Relaxed point defects in Mg2ZnS3 (Cmc21)

Each is one defect in a periodic cell, named by the atoms that it adds and removes. Nearby atoms may have rearranged, and its site needn't be the most stable one. Unless it was free, the lattice is the bulk crystal's, which may come from another functional.

One S vacancy (Mg24S35Zn12, charge +2), relaxed in r2SCAN:
71
Lattice="11.8692 0 0 0 0 -12.7724 5.9346 10.2759 -6.3862" pbc="T T T"
S 5.886 7.902 -16.845
S 9.981 8.004 -16.734
S 13.78 8.036 -16.719
Zn 5.92 5.705 -15.98
Mg 9.946 5.652 -15.994
Mg 13.824 5.721 -15.953
Zn 11.882 9.139 -15.937
Mg 15.827 9.092 -15.938
Mg 7.889 8.537 -15.766
S 11.815 2.401 -13.622
S 5.948 5.803 -13.636
S 11.872 9.218 -13.618
S 4.054 2.279 -13.55
S 7.845 2.252 -13.51
S 9.936 5.701 -13.543
S 13.774 5.685 -13.51
S 7.847 9.129 -13.461
S 15.886 9.108 -13.514
Zn 5.936 1.106 -12.81
Mg 9.901 1.141 -12.819
Mg 3.975 4.604 -12.818
Mg 7.892 4.586 -12.788
Zn 11.85 4.586 -12.807
Zn 5.9 7.962 -12.756
Mg 9.942 8.011 -12.762
Mg 13.826 8.014 -12.773
S 5.932 1.035 -10.447
S 9.999 1.143 -10.351
S 11.874 4.512 -10.437
S 4 4.634 -10.358
S 5.903 7.914 -10.43
S 7.845 4.583 -10.337
S 9.978 8.032 -10.335
S 13.778 8.024 -10.332
Mg 7.919 2.231 -9.652
Zn 5.939 5.749 -9.596
Mg 9.887 5.724 -9.6
Mg 13.826 5.724 -9.559
Mg 7.894 8.998 -9.607
Mg 15.819 9.122 -9.587
Zn 11.887 9.156 -9.565
Mg 4.454 2.537 -9.373
Zn 11.408 2.595 -9.373
S 5.931 5.76 -7.255
S 7.835 2.253 -7.198
S 11.876 2.348 -7.178
S 9.958 5.66 -7.156
S 11.868 9.209 -7.23
S 4.004 2.249 -7.058
S 13.783 5.679 -7.131
S 7.843 9.055 -7.145
S 15.886 9.094 -7.142
Zn 5.975 1.1 -6.364
Mg 9.861 1.148 -6.384
Mg 3.966 4.623 -6.366
Mg 7.897 4.575 -6.41
Zn 11.875 4.58 -6.383
Zn 5.91 7.945 -6.432
Mg 9.92 7.994 -6.421
Mg 13.826 8.011 -6.395
Mg 1.961 1.16 -6.285
S 11.901 4.493 -4.054
S 5.977 1.057 -4.038
S 9.941 1.177 -3.952
S 7.855 4.615 -3.956
S 4.003 4.628 -3.937
S 1.929 1.161 -3.768
Mg 4.087 2.32 -3.237
Mg 7.904 2.29 -3.185
Zn 11.771 2.357 -3.201
Mg 1.966 1.154 -1.052

One S vacancy (Mg24S35Zn12, charge -2), loosely relaxed in r2SCAN:
71
Lattice="11.8692 0 0 0 0 -12.7724 5.9346 10.2759 -6.3862" pbc="T T T"
S 5.931 7.934 -16.785
S 13.776 7.995 -16.767
S 9.913 8.087 -16.703
Mg 9.938 5.701 -16.074
Mg 13.784 5.644 -16.042
Zn 5.938 5.739 -15.972
Zn 11.87 9.148 -15.98
Mg 15.817 9.143 -16
Mg 7.866 9.238 -15.937
S 7.83 2.258 -13.557
S 11.847 2.387 -13.6
S 9.912 5.748 -13.615
S 13.862 5.738 -13.594
S 5.951 5.817 -13.613
S 11.915 9.205 -13.617
S 4.012 2.243 -13.47
S 7.866 9.204 -13.472
S 15.965 9.242 -13.537
Zn 11.868 4.65 -12.917
Mg 9.886 1.128 -12.83
Mg 3.994 4.592 -12.789
Mg 7.924 4.596 -12.796
Zn 5.97 8.032 -12.791
Mg 9.911 8.049 -12.774
Mg 13.918 8.067 -12.801
Zn 5.943 1.101 -12.743
Mg 1.906 1.204 -12.647
S 11.853 4.665 -10.63
S 5.917 1.082 -10.393
S 9.874 1.148 -10.418
S 5.95 7.917 -10.419
S 4.033 4.592 -10.344
S 7.866 4.605 -10.339
S 9.945 8.03 -10.311
S 13.818 8.032 -10.343
S 1.781 1.288 -10.213
Mg 3.902 2.246 -9.562
Mg 7.913 2.269 -9.558
Zn 5.941 5.722 -9.581
Mg 13.808 5.665 -9.634
Zn 11.875 9.14 -9.578
Mg 15.864 9.149 -9.61
Mg 9.951 5.672 -9.509
Mg 7.905 9.114 -9.521
Zn 11.373 2.711 -9.228
S 13.693 5.448 -7.208
S 5.919 5.764 -7.227
S 15.837 9.028 -7.154
S 11.866 9.184 -7.221
S 4.044 2.192 -7.108
S 7.966 2.228 -7.103
S 9.992 5.651 -7.094
S 7.824 9.128 -7.067
Zn 12.058 3.503 -6.937
Mg 10.305 1.403 -6.492
Mg 13.77 7.82 -6.458
Zn 6.008 1.13 -6.385
Mg 3.941 4.524 -6.431
Mg 7.941 4.594 -6.438
Zn 5.919 7.953 -6.368
Mg 9.885 7.956 -6.389
Mg 1.811 1.325 -6.24
S 11.854 4.471 -4.067
S 5.961 1.06 -4.018
S 10.001 1.189 -3.979
S 4.034 4.593 -3.96
S 7.837 4.604 -3.972
S 1.97 1.156 -3.789
Mg 4.011 2.271 -3.156
Mg 7.943 2.27 -3.25
Zn 11.899 2.361 -3.173

One S vacancy (Mg24S35Zn12, charge -1, atomic moments summing to 0.4 μB), relaxed in r2SCAN:
71
Lattice="11.8692 0 0 0 0 -12.7724 5.9346 10.2759 -6.3862" pbc="T T T"
S 5.931 7.934 -16.796
S 9.943 8.031 -16.731
S 13.793 8.031 -16.734
Mg 9.963 5.647 -16.082
Mg 13.768 5.647 -16.088
Zn 5.937 5.742 -15.972
Zn 11.866 9.147 -15.976
Mg 7.889 9.163 -15.962
Mg 15.846 9.168 -15.964
S 11.876 2.38 -13.599
S 9.947 5.7 -13.609
S 13.806 5.702 -13.616
S 5.938 5.791 -13.62
S 11.876 9.216 -13.62
S 4.009 2.241 -13.5
S 7.861 2.234 -13.495
S 7.84 9.126 -13.515
S 15.911 9.135 -13.515
Mg 3.966 4.59 -12.805
Mg 7.912 4.587 -12.809
Zn 11.88 4.605 -12.842
Zn 5.939 7.985 -12.772
Mg 9.899 8.021 -12.801
Mg 13.853 8.025 -12.802
Zn 5.933 1.11 -12.749
Mg 1.937 1.182 -12.687
Mg 9.941 1.181 -12.692
S 11.867 4.61 -10.528
S 5.933 1.079 -10.395
S 7.847 4.595 -10.354
S 5.931 7.928 -10.405
S 4.02 4.603 -10.349
S 9.935 8.049 -10.339
S 13.802 8.05 -10.342
S 1.831 1.258 -10.217
S 10.037 1.261 -10.223
Mg 3.948 2.274 -9.556
Zn 5.935 5.733 -9.593
Mg 9.903 5.71 -9.607
Mg 13.83 5.713 -9.609
Mg 7.888 9.144 -9.561
Zn 11.867 9.154 -9.589
Mg 15.847 9.15 -9.564
Mg 7.92 2.27 -9.548
Zn 11.863 2.597 -9.196
S 9.982 5.603 -7.172
S 13.762 5.597 -7.176
S 5.936 5.777 -7.238
S 11.874 9.196 -7.233
S 3.942 2.211 -7.102
S 7.937 2.206 -7.092
S 7.86 9.111 -7.096
S 15.879 9.108 -7.099
Zn 11.868 3.968 -7.002
Zn 5.938 1.133 -6.384
Mg 1.698 1.225 -6.383
Mg 10.198 1.237 -6.39
Mg 3.961 4.56 -6.417
Mg 7.911 4.559 -6.422
Mg 9.926 7.942 -6.416
Mg 13.818 7.936 -6.417
Zn 5.937 7.966 -6.376
S 11.864 4.407 -4.225
S 5.933 1.073 -4.025
S 4.028 4.601 -3.956
S 7.841 4.594 -3.962
S 1.921 1.179 -3.913
S 9.954 1.189 -3.917
Mg 3.966 2.27 -3.194
Mg 7.902 2.266 -3.191
Zn 11.874 2.338 -3.178

One S vacancy (Mg24S35Zn12, charge -3, atomic moments summing to 0.3 μB), relaxed in r2SCAN:
71
Lattice="11.8692 0 0 0 0 -12.7724 5.9346 10.2759 -6.3862" pbc="T T T"
S 5.915 7.922 -16.821
S 13.769 8.013 -16.734
S 9.928 8.057 -16.708
Mg 9.933 5.684 -16.056
Zn 5.92 5.736 -15.987
Mg 13.776 5.654 -16.043
Mg 7.867 9.197 -15.965
Zn 11.864 9.172 -15.989
Mg 15.816 9.157 -15.992
S 7.826 2.272 -13.596
S 11.866 2.379 -13.628
S 9.932 5.699 -13.58
S 13.789 5.671 -13.574
S 5.935 5.797 -13.625
S 11.881 9.189 -13.632
S 3.99 2.253 -13.495
S 7.872 9.144 -13.508
S 15.88 9.091 -13.545
Zn 5.933 1.141 -12.767
Mg 9.896 1.18 -12.826
Mg 3.965 4.595 -12.79
Mg 7.903 4.59 -12.798
Zn 11.847 4.569 -12.754
Zn 5.952 8.025 -12.812
Mg 9.901 8.016 -12.787
Mg 13.844 7.997 -12.819
Mg 1.904 1.184 -12.647
S 9.835 1.117 -10.452
S 5.913 1.096 -10.418
S 11.846 4.522 -10.448
S 5.947 7.9 -10.438
S 13.79 8.045 -10.37
S 3.995 4.599 -10.344
S 7.842 4.593 -10.345
S 9.946 8.017 -10.325
S 1.826 1.23 -10.231
Mg 15.859 9.168 -9.68
Mg 3.9 2.241 -9.572
Mg 7.931 2.249 -9.555
Zn 5.915 5.709 -9.575
Mg 13.779 5.699 -9.585
Zn 11.867 9.151 -9.589
Mg 9.928 5.667 -9.514
Mg 7.897 9.106 -9.544
Zn 11.388 2.61 -8.736
S 5.901 5.747 -7.227
S 13.866 5.836 -7.188
S 15.926 9.144 -7.225
S 11.859 9.237 -7.235
S 4.064 2.169 -7.134
S 7.938 2.205 -7.102
S 9.928 5.706 -7.12
S 7.839 9.125 -7.091
Mg 10.318 1.297 -6.61
Zn 12.57 3.704 -6.564
Mg 7.931 4.581 -6.459
Zn 6 1.123 -6.411
Mg 1.759 1.319 -6.387
Mg 3.869 4.51 -6.445
Zn 5.922 7.948 -6.411
Mg 9.898 7.97 -6.399
Mg 13.866 8.084 -6.417
S 11.854 4.47 -4.097
S 5.942 1.065 -4.037
S 9.996 1.21 -4.037
S 4.012 4.585 -3.963
S 7.831 4.615 -3.98
S 1.955 1.129 -3.871
Mg 7.936 2.27 -3.29
Mg 3.973 2.256 -3.187
Zn 11.911 2.336 -3.211

One Mg vacancy (Mg23S36Zn12, charge -2), relaxed in r2SCAN:
71
Lattice="11.8692 0 0 0 0 -12.7724 5.9346 10.2759 -6.3862" pbc="T T T"
S 5.924 7.888 -16.821
S 9.956 8.028 -16.718
S 13.791 8.016 -16.716
Zn 5.923 5.72 -15.962
Mg 9.905 5.706 -15.969
Mg 13.824 5.681 -15.962
Mg 15.859 9.13 -16.004
Mg 7.877 9.182 -16.045
Zn 11.866 9.169 -15.984
S 11.957 2.341 -13.622
S 5.927 5.773 -13.61
S 7.844 9.077 -13.559
S 11.879 9.216 -13.619
S 4.038 2.229 -13.521
S 7.917 2.224 -13.505
S 9.957 5.692 -13.522
S 13.788 5.681 -13.518
S 15.892 9.105 -13.539
Zn 5.906 1.174 -12.815
Mg 10.047 1.176 -12.801
Mg 3.963 4.489 -12.809
Zn 11.871 4.451 -12.812
Mg 7.906 4.563 -12.805
Zn 5.942 7.962 -12.775
Mg 9.902 8.017 -12.788
Mg 13.839 7.999 -12.789
S 5.948 1.071 -10.429
S 11.841 4.509 -10.429
S 5.938 7.926 -10.425
S 1.898 1.186 -10.308
S 9.953 1.186 -10.329
S 4.02 4.614 -10.34
S 7.854 4.607 -10.344
S 13.793 8.028 -10.337
S 9.942 8.054 -10.338
Mg 3.919 2.24 -9.664
Mg 7.898 2.268 -9.605
Zn 11.928 2.289 -9.597
Zn 5.929 5.734 -9.587
Mg 9.905 5.721 -9.59
Mg 13.816 5.679 -9.617
Mg 15.851 9.129 -9.576
Zn 11.869 9.162 -9.573
Mg 7.882 9.169 -9.508
S 4.036 2.249 -7.177
S 11.852 2.384 -7.224
S 13.789 5.673 -7.153
S 5.918 5.754 -7.237
S 11.887 9.208 -7.233
S 7.859 2.253 -7.142
S 9.955 5.7 -7.135
S 7.836 9.106 -7.129
S 15.889 9.089 -7.135
Mg 1.96 1.15 -6.469
Zn 5.933 1.133 -6.384
Mg 9.92 1.16 -6.394
Mg 3.968 4.558 -6.397
Mg 7.898 4.593 -6.406
Zn 11.863 4.56 -6.381
Zn 6.005 7.983 -6.436
Mg 13.834 8.01 -6.401
Mg 9.851 8.074 -6.419
S 5.928 1.076 -4.037
S 1.901 1.182 -4.02
S 9.946 1.175 -3.953
S 11.857 4.502 -4.039
S 4.008 4.583 -3.948
S 7.852 4.587 -3.949
Mg 7.896 2.257 -3.174
Mg 3.933 2.24 -3.123
Zn 11.879 2.308 -3.117

One Zn vacancy (Mg24S36Zn11, charge -2), relaxed in r2SCAN:
71
Lattice="11.8692 0 0 0 0 -12.7724 5.9346 10.2759 -6.3862" pbc="T T T"
S 5.929 7.91 -16.808
S 9.951 8.016 -16.718
S 13.779 8.007 -16.722
Zn 5.933 5.734 -15.976
Mg 9.906 5.692 -15.984
Mg 13.823 5.686 -15.983
Mg 7.895 9.187 -16.002
Zn 11.867 9.165 -15.989
Mg 15.83 9.183 -16.003
S 11.875 2.369 -13.634
S 5.94 5.766 -13.62
S 11.874 9.202 -13.624
S 7.859 2.247 -13.54
S 4.022 2.251 -13.543
S 9.947 5.68 -13.545
S 13.802 5.675 -13.543
S 7.856 9.09 -13.523
S 15.884 9.092 -13.526
Zn 5.94 1.134 -12.764
Mg 3.97 4.573 -12.769
Mg 7.912 4.572 -12.772
Zn 5.935 7.972 -12.795
Mg 9.906 8.001 -12.782
Mg 13.838 7.997 -12.781
Mg 1.95 1.169 -12.7
Mg 9.933 1.168 -12.697
Zn 11.875 4.557 -12.696
S 5.932 1.079 -10.421
S 11.866 4.508 -10.441
S 5.93 7.917 -10.432
S 9.914 1.149 -10.336
S 1.948 1.153 -10.339
S 4.019 4.607 -10.323
S 7.847 4.603 -10.327
S 9.94 8.033 -10.328
S 13.795 8.028 -10.329
Mg 3.915 2.231 -9.617
Mg 7.95 2.23 -9.614
Zn 5.933 5.723 -9.585
Mg 9.972 5.655 -9.613
Mg 13.761 5.652 -9.611
Mg 7.887 9.13 -9.596
Zn 11.868 9.144 -9.586
Mg 15.844 9.134 -9.599
S 11.878 2.376 -7.239
S 5.94 5.787 -7.23
S 15.896 9.109 -7.153
S 11.874 9.217 -7.232
S 4.029 2.246 -7.14
S 7.847 2.242 -7.136
S 9.964 5.693 -7.138
S 13.785 5.689 -7.136
S 7.851 9.108 -7.15
Mg 1.9 1.194 -6.452
Mg 9.982 1.196 -6.457
Zn 5.936 1.124 -6.396
Zn 11.874 4.461 -6.394
Mg 3.964 4.577 -6.426
Mg 7.917 4.577 -6.429
Zn 5.939 7.98 -6.383
Mg 9.905 8.011 -6.395
Mg 13.842 8.009 -6.399
S 5.933 1.064 -4.036
S 1.921 1.169 -3.97
S 9.951 1.175 -3.971
S 11.863 4.494 -4.02
S 4.02 4.596 -3.962
S 7.846 4.591 -3.966
Mg 3.962 2.262 -3.215
Mg 7.906 2.26 -3.214
Zn 11.871 2.298 -3.192

One interstitial S atom (Mg24S37Zn12, charge -2), loosely relaxed in r2SCAN:
73
Lattice="11.8692 0 0 0 0 -12.7724 5.9346 10.2759 -6.3862" pbc="T T T"
S 9.996 8.014 -16.831
S 13.759 8.008 -16.837
S 5.942 7.885 -16.736
Mg 9.894 5.692 -16.116
Mg 13.858 5.687 -16.113
Zn 5.948 5.682 -15.983
Zn 11.88 9.182 -16.023
Mg 7.977 8.995 -15.909
Mg 15.774 8.993 -15.911
S 9.835 5.613 -13.742
S 13.929 5.608 -13.737
S 11.885 9.277 -13.706
S 11.886 2.42 -13.595
S 5.949 5.767 -13.635
S 4.024 2.236 -13.524
S 7.87 2.231 -13.517
S 7.944 9 -13.461
S 15.812 9.006 -13.464
Zn 5.945 1.13 -12.759
Mg 3.995 4.577 -12.811
Mg 7.904 4.577 -12.814
Zn 5.942 7.977 -12.782
Mg 1.941 1.202 -12.708
Mg 9.959 1.204 -12.707
Zn 11.882 4.663 -12.701
Mg 10.091 7.877 -12.616
Mg 13.674 7.872 -12.613
S 11.879 6.623 -11.465
S 5.946 1.135 -10.424
S 3.968 4.664 -10.358
S 7.922 4.663 -10.362
S 5.943 7.958 -10.418
S 1.983 1.016 -10.271
S 9.903 1.016 -10.271
S 11.876 3.982 -10.237
S 9.765 8.302 -10.122
S 14 8.292 -10.117
Mg 10.164 5.78 -9.811
Mg 13.593 5.775 -9.809
Mg 3.943 2.314 -9.616
Mg 7.946 2.317 -9.614
Zn 5.944 5.751 -9.638
Zn 11.882 9.189 -9.606
Mg 7.751 9.27 -9.458
Mg 16.006 9.274 -9.462
Zn 11.875 1.948 -9.395
S 10.002 5.675 -7.277
S 13.774 5.667 -7.276
S 5.952 5.808 -7.271
S 4.008 2.258 -7.168
S 7.888 2.255 -7.165
S 11.885 9.249 -7.229
S 11.888 2.203 -7.089
S 7.806 9.142 -7.035
S 15.958 9.148 -7.04
Zn 11.889 4.497 -6.514
Mg 3.964 4.6 -6.504
Mg 7.943 4.6 -6.511
Mg 9.92 8.005 -6.522
Mg 13.851 8.001 -6.53
Zn 5.947 1.142 -6.444
Mg 9.877 1.061 -6.351
Mg 2.025 1.057 -6.348
Zn 5.944 7.954 -6.302
S 11.876 4.531 -4.152
S 5.946 1.125 -4.077
S 4.054 4.59 -4.057
S 7.837 4.585 -4.064
S 1.898 1.27 -3.909
S 9.991 1.273 -3.911
Mg 3.989 2.291 -3.209
Mg 7.901 2.292 -3.205
Zn 11.878 2.432 -3.166

One interstitial S atom (Mg24S37Zn12, charge -1, atomic moments summing to 0.7 μB), relaxed in r2SCAN:
73
Lattice="11.8692 0 0 0 0 -12.7724 5.9346 10.2759 -6.3862" pbc="T T T"
S 5.943 7.9 -16.76
S 9.994 8.012 -16.791
S 13.759 8.007 -16.791
Mg 9.914 5.689 -16.074
Mg 13.844 5.685 -16.075
Zn 5.948 5.706 -15.982
Zn 11.876 9.178 -15.993
Mg 7.962 9.013 -15.924
Mg 15.792 9.013 -15.93
S 9.902 5.593 -13.668
S 13.869 5.585 -13.67
S 11.886 9.235 -13.658
S 11.886 2.346 -13.626
S 5.952 5.768 -13.633
S 4.031 2.236 -13.529
S 7.866 2.231 -13.525
S 7.932 9.007 -13.478
S 15.829 9.013 -13.486
Zn 5.946 1.13 -12.75
Mg 4.003 4.568 -12.8
Mg 7.902 4.566 -12.802
Zn 11.884 4.551 -12.772
Zn 5.943 7.972 -12.785
Mg 1.969 1.165 -12.743
Mg 9.933 1.166 -12.743
Mg 10.05 7.886 -12.634
Mg 13.722 7.881 -12.641
S 11.888 6.594 -11.333
S 5.946 1.12 -10.413
S 11.876 4.065 -10.354
S 3.978 4.666 -10.35
S 7.914 4.663 -10.354
S 5.942 7.954 -10.425
S 1.988 1.042 -10.302
S 9.903 1.044 -10.303
S 9.799 8.312 -10.163
S 13.949 8.313 -10.165
Mg 10.085 5.802 -9.742
Mg 13.675 5.797 -9.74
Mg 3.958 2.317 -9.609
Mg 7.933 2.317 -9.606
Zn 5.946 5.757 -9.618
Zn 11.871 9.264 -9.555
Zn 11.88 1.966 -9.506
Mg 7.76 9.27 -9.494
Mg 15.992 9.269 -9.499
S 5.953 5.795 -7.261
S 7.875 2.246 -7.16
S 11.888 2.246 -7.191
S 4.017 2.253 -7.165
S 9.995 5.676 -7.249
S 13.775 5.671 -7.248
S 11.884 9.241 -7.206
S 7.818 9.115 -7.069
S 15.937 9.118 -7.075
Zn 11.885 4.506 -6.497
Mg 3.97 4.593 -6.477
Mg 7.936 4.589 -6.479
Mg 9.918 8.002 -6.477
Mg 13.845 7.997 -6.476
Mg 2.01 1.076 -6.387
Zn 5.943 1.126 -6.423
Mg 9.892 1.079 -6.391
Zn 5.941 7.95 -6.328
S 5.944 1.152 -4.065
S 11.877 4.523 -4.14
S 4.043 4.612 -4.025
S 7.851 4.608 -4.028
S 1.898 1.268 -3.945
S 9.99 1.267 -3.949
Mg 3.977 2.306 -3.213
Mg 7.913 2.303 -3.212
Zn 11.876 2.403 -3.201

One interstitial Mg atom (Mg25S36Zn12, charge +1, atomic moments summing to 0.4 μB), loosely relaxed in r2SCAN:
73
Lattice="11.8692 0 0 0 0 -12.7724 5.9346 10.2759 -6.3862" pbc="T T T"
S 5.931 7.943 -16.812
S 9.951 8.062 -16.735
S 13.79 8.059 -16.716
Mg 9.879 5.727 -16.023
Mg 13.816 5.733 -15.991
Zn 5.943 5.758 -15.984
Mg 7.89 9.109 -15.968
Mg 15.844 9.132 -15.962
Zn 11.873 9.172 -15.972
S 4.149 2.178 -13.619
S 11.894 2.388 -13.595
S 9.858 5.742 -13.563
S 5.938 5.812 -13.638
S 11.866 9.238 -13.633
S 7.897 2.255 -13.524
S 13.743 5.733 -13.536
S 7.84 9.128 -13.528
S 15.904 9.125 -13.521
Mg 2.063 1.077 -12.962
Mg 4.004 4.547 -12.936
Zn 11.735 4.656 -12.948
Zn 6.013 1.074 -12.814
Mg 9.934 1.16 -12.794
Mg 7.853 4.574 -12.785
Zn 5.936 7.985 -12.772
Mg 9.907 8.066 -12.793
Mg 13.833 8.061 -12.799
Mg 13.745 3.45 -11.447
S 5.964 1.066 -10.453
S 11.866 4.537 -10.412
S 3.949 4.591 -10.366
S 5.923 7.913 -10.433
S 1.911 1.212 -10.346
S 9.952 1.187 -10.338
S 7.825 4.607 -10.337
S 9.969 8.039 -10.349
S 13.8 8.083 -10.349
Mg 7.895 2.274 -9.586
Mg 9.845 5.74 -9.575
Zn 5.936 5.754 -9.554
Mg 7.892 9.103 -9.618
Zn 11.877 9.183 -9.585
Mg 15.861 9.153 -9.585
Mg 4.068 2.239 -9.525
Zn 11.777 2.278 -9.475
Mg 13.844 5.845 -9.479
S 11.882 2.373 -7.186
S 5.927 5.778 -7.222
S 7.852 9.034 -7.17
S 11.899 9.172 -7.247
S 4.023 2.262 -7.108
S 7.857 2.258 -7.146
S 9.96 5.668 -7.143
S 13.796 5.681 -7.079
S 15.91 9.108 -7.14
Zn 5.952 1.13 -6.387
Mg 1.971 1.161 -6.359
Mg 9.904 1.167 -6.377
Mg 3.986 4.586 -6.354
Mg 7.893 4.581 -6.403
Zn 11.864 4.563 -6.361
Zn 5.922 7.95 -6.378
Mg 9.932 8 -6.409
Mg 13.857 8.025 -6.379
S 5.968 1.071 -4.059
S 11.855 4.514 -4.019
S 7.837 4.612 -3.962
S 1.91 1.179 -3.914
S 9.963 1.201 -3.937
S 4.012 4.624 -3.912
Mg 4.009 2.264 -3.262
Mg 7.902 2.289 -3.199
Zn 11.865 2.325 -3.198

One interstitial Zn atom (Mg24S36Zn13, charge +1, atomic moments summing to 0.6 μB), relaxed in r2SCAN:
73
Lattice="11.8692 0 0 0 0 -12.7724 5.9346 10.2759 -6.3862" pbc="T T T"
S 5.93 7.924 -16.805
S 9.955 8.035 -16.706
S 13.79 8.041 -16.704
Zn 5.938 5.739 -15.962
Mg 9.897 5.7 -15.973
Mg 13.825 5.711 -15.996
Zn 11.875 9.147 -15.951
Mg 15.845 9.116 -15.955
Mg 7.892 9.067 -15.942
S 4.079 2.214 -13.554
S 11.859 2.345 -13.624
S 5.961 5.798 -13.613
S 11.867 9.217 -13.612
S 7.861 2.246 -13.512
S 9.943 5.689 -13.517
S 13.784 5.721 -13.543
S 7.857 9.106 -13.506
S 15.903 9.113 -13.513
Mg 1.992 1.106 -12.887
Mg 4.005 4.58 -12.886
Zn 11.852 4.567 -12.871
Zn 5.971 1.087 -12.779
Mg 9.906 1.143 -12.786
Mg 7.898 4.57 -12.778
Zn 5.938 7.977 -12.768
Mg 9.92 8.019 -12.766
Mg 13.835 8.042 -12.784
Zn 1.989 3.438 -11.333
S 5.954 1.05 -10.425
S 11.884 4.499 -10.385
S 5.911 7.913 -10.423
S 1.915 1.193 -10.311
S 9.944 1.171 -10.33
S 3.963 4.58 -10.325
S 7.828 4.592 -10.325
S 9.959 8.029 -10.319
S 13.787 8.061 -10.333
Mg 7.891 2.261 -9.569
Mg 9.85 5.726 -9.559
Mg 7.885 9.103 -9.593
Mg 15.843 9.143 -9.574
Zn 11.868 9.172 -9.563
Mg 4.063 2.214 -9.493
Zn 11.777 2.264 -9.473
Zn 5.968 5.769 -9.536
Mg 13.824 5.819 -9.472
S 11.876 2.361 -7.178
S 5.928 5.77 -7.211
S 11.878 9.187 -7.225
S 7.847 2.246 -7.128
S 4.024 2.251 -7.084
S 9.958 5.663 -7.129
S 13.788 5.68 -7.07
S 7.858 9.056 -7.141
S 15.899 9.092 -7.13
Mg 1.967 1.146 -6.358
Zn 5.95 1.108 -6.362
Mg 9.899 1.157 -6.371
Mg 7.897 4.57 -6.377
Zn 5.934 7.962 -6.376
Mg 9.924 7.992 -6.381
Mg 13.841 8.024 -6.367
Mg 3.98 4.58 -6.349
Zn 11.863 4.552 -6.347
S 5.944 1.066 -4.027
S 11.86 4.496 -4.01
S 1.912 1.163 -3.918
S 9.948 1.187 -3.932
S 4.021 4.607 -3.909
S 7.843 4.604 -3.935
Mg 3.983 2.261 -3.225
Mg 7.891 2.277 -3.188
Zn 11.863 2.303 -3.207

S in place of one Mg atom (Mg23S37Zn12, charge +2), loosely relaxed in r2SCAN:
72
Lattice="11.8692 0 0 0 0 -12.7724 5.9346 10.2759 -6.3862" pbc="T T T"
S 5.879 7.917 -16.772
S 9.94 8.021 -16.706
S 13.759 8.005 -16.726
Zn 5.934 5.707 -15.956
Mg 9.906 5.672 -15.973
Mg 13.845 5.673 -16.009
Zn 11.87 9.144 -15.951
Mg 7.872 9.003 -15.946
Mg 15.78 9.098 -15.918
S 11.917 2.223 -13.561
S 4.193 2.322 -13.571
S 7.896 2.255 -13.551
S 13.812 5.64 -13.552
S 5.981 5.809 -13.619
S 11.861 9.183 -13.62
S 9.999 5.616 -13.521
S 7.862 9.108 -13.522
S 15.881 9.091 -13.489
S 1.851 1.085 -12.76
Zn 6.015 1.103 -12.78
Mg 4.024 4.632 -12.78
Mg 7.908 4.57 -12.773
Zn 5.938 7.983 -12.769
Mg 9.918 7.976 -12.77
Mg 13.818 7.98 -12.793
Mg 9.823 1.065 -12.735
Zn 11.932 4.611 -12.72
S 1.815 1.119 -10.471
S 5.938 1.036 -10.448
S 11.864 4.489 -10.408
S 5.937 7.935 -10.409
S 13.754 7.998 -10.35
S 9.905 1.142 -10.318
S 4.015 4.626 -10.338
S 7.843 4.591 -10.328
S 9.921 8.037 -10.296
Mg 4.026 2.296 -9.683
Mg 7.878 9.185 -9.712
Mg 7.855 2.272 -9.568
Zn 11.704 2.354 -9.565
Zn 5.945 5.742 -9.603
Mg 9.883 5.699 -9.579
Mg 13.829 5.697 -9.564
Mg 15.804 9.098 -9.64
Zn 11.869 9.162 -9.611
S 11.88 2.348 -7.256
S 11.863 9.22 -7.261
S 4.024 2.234 -7.239
S 5.979 5.819 -7.246
S 15.827 9.074 -7.177
S 7.849 2.251 -7.128
S 9.949 5.715 -7.128
S 13.79 5.651 -7.126
S 7.706 9.34 -7.014
Zn 5.932 1.097 -6.423
Mg 9.902 1.149 -6.397
Mg 1.993 1.169 -6.424
Zn 11.87 4.546 -6.394
Mg 4.003 4.56 -6.443
Mg 7.912 4.576 -6.378
Mg 13.779 7.975 -6.397
Zn 5.668 7.867 -6.274
Mg 9.994 8.018 -6.346
S 5.945 1.055 -4.078
S 1.97 1.219 -3.971
S 11.864 4.468 -4.029
S 4.04 4.613 -3.992
S 9.966 1.171 -3.932
S 7.849 4.605 -3.941
Zn 11.898 2.268 -3.329
Mg 4.042 2.304 -3.239
Mg 7.887 2.271 -3.232
